Relaxed structures from a DFT study of gaseous SnH2(OH)2; name: dihydridodihydroxotin

They can include metastable forms and fragments. An ion may have rearranged or come apart. Learned potentials proposed many of the starting structures.

The neutral form of SnH2(OH)2 (4 H, 2 O and 1 Sn atoms, singlet), relaxed in ωB97X-D3(BJ):
7
pbc="F F F"
Sn 0.197 0.004 -0.549
H 0.154 -1.396 -1.501
H 0.816 1.427 -1.229
O -1.662 0.233 0.032
H -1.804 1.002 0.59
O 1.281 -0.256 1.065
H 1.018 -1.014 1.593

The cation of SnH2(OH)2 (4 H, 2 O and 1 Sn atoms, charge +1, doublet), relaxed in ωB97X-D3(BJ):
7
pbc="F F F"
Sn 0.331 0.073 -0.856
H 0.484 -1.391 -1.642
H 0.66 1.643 -1.316
O -1.315 -0.084 0.312
H -1.584 0.697 0.825
O 0.762 -0.038 1.12
H 0.661 -0.9 1.558

The anion of SnH2(OH)2 (4 H, 2 O and 1 Sn atoms, charge -1, doublet), relaxed in ωB97X-D3(BJ):
7
pbc="F F F"
Sn 0.371 -0.231 -0.577
H -0.045 -1.165 -2.094
H 0.828 1.314 -1.277
O -1.594 0.019 -0.139
H -1.579 0.268 0.79
O 0.717 0.238 1.475
H 1.302 -0.442 1.821
